Relaxed point defects in Nb2B3 (Cmcm)

Each is one defect in a periodic cell, named by the atoms that it adds and removes. Nearby atoms may have rearranged, and its site needn't be the most stable one. Unless it was free, the lattice is the bulk crystal's, which may come from another functional.

One B vacancy (B53Nb36), relaxed in r2SCAN:
89
Lattice="0 0 9.3836 4.9624 -9.7438 0 19.8497 -19.4876 0" pbc="T T T"
B 23.143 -26.046 0.782
Nb 19.85 -23.445 0.782
B 18.186 -21.745 0.782
B 18.158 -19.939 0.782
Nb 16.519 -18.157 0.782
B 14.887 -16.287 0.782
Nb 11.578 -13.71 0.782
B 9.925 -12.025 0.782
B 6.654 -10.196 0.782
Nb 4.962 -8.412 0.782
Nb 8.293 -8.413 0.782
B 6.631 -6.559 0.782
Nb 3.31 -3.967 0.782
B 1.664 -2.258 0.782
B 23.153 -26.989 2.348
Nb 21.499 -25.282 2.348
B 18.192 -22.705 2.342
Nb 16.523 -20.829 2.342
Nb 19.85 -20.832 2.34
B 18.186 -19.045 2.346
B 14.887 -17.243 2.35
Nb 13.238 -15.538 2.348
B 9.925 -12.956 2.334
Nb 8.289 -11.085 2.342
B 6.626 -9.302 2.346
B 6.622 -7.501 2.348
Nb 4.962 -5.806 2.346
B 1.658 -3.217 2.342
B 14.887 -19.031 2.366
B 23.159 -26.02 3.909
Nb 19.85 -23.435 3.909
B 18.181 -21.734 3.9
B 18.19 -19.935 3.909
Nb 16.54 -18.144 3.912
B 14.887 -16.265 3.911
Nb 11.575 -13.699 3.908
B 9.925 -11.996 3.904
B 6.622 -10.191 3.909
B 9.925 -10.185 3.902
Nb 4.962 -8.403 3.913
Nb 8.272 -8.401 3.912
B 6.616 -6.532 3.909
Nb 3.312 -3.956 3.908
B 1.669 -2.246 3.9
B 23.157 -26.977 5.474
Nb 21.506 -25.277 5.474
B 18.189 -22.698 5.474
Nb 16.533 -20.828 5.474
Nb 19.85 -20.832 5.474
B 14.887 -19.042 5.474
B 18.195 -19.043 5.474
B 14.887 -17.232 5.474
Nb 13.231 -15.533 5.474
B 9.925 -12.956 5.474
Nb 8.279 -11.084 5.474
B 6.617 -9.299 5.474
B 6.617 -7.49 5.474
Nb 4.962 -5.795 5.474
B 1.66 -3.211 5.474
B 23.159 -26.02 7.039
Nb 19.85 -23.435 7.038
B 18.181 -21.734 7.048
B 18.19 -19.935 7.038
Nb 16.54 -18.144 7.035
B 14.887 -16.265 7.036
Nb 11.575 -13.699 7.039
B 9.925 -11.996 7.043
B 6.622 -10.191 7.038
B 9.925 -10.185 7.046
Nb 4.962 -8.403 7.035
Nb 8.272 -8.401 7.035
B 6.616 -6.532 7.039
Nb 3.312 -3.956 7.039
B 1.669 -2.246 7.048
B 23.153 -26.989 8.6
Nb 21.499 -25.282 8.599
B 18.192 -22.705 8.606
Nb 16.523 -20.829 8.606
Nb 19.85 -20.832 8.607
B 14.887 -19.031 8.581
B 18.186 -19.045 8.602
B 14.887 -17.243 8.598
Nb 13.238 -15.538 8.599
B 9.925 -12.956 8.614
Nb 8.289 -11.085 8.606
B 6.626 -9.302 8.602
B 6.622 -7.501 8.6
Nb 4.962 -5.806 8.602
B 1.658 -3.217 8.606
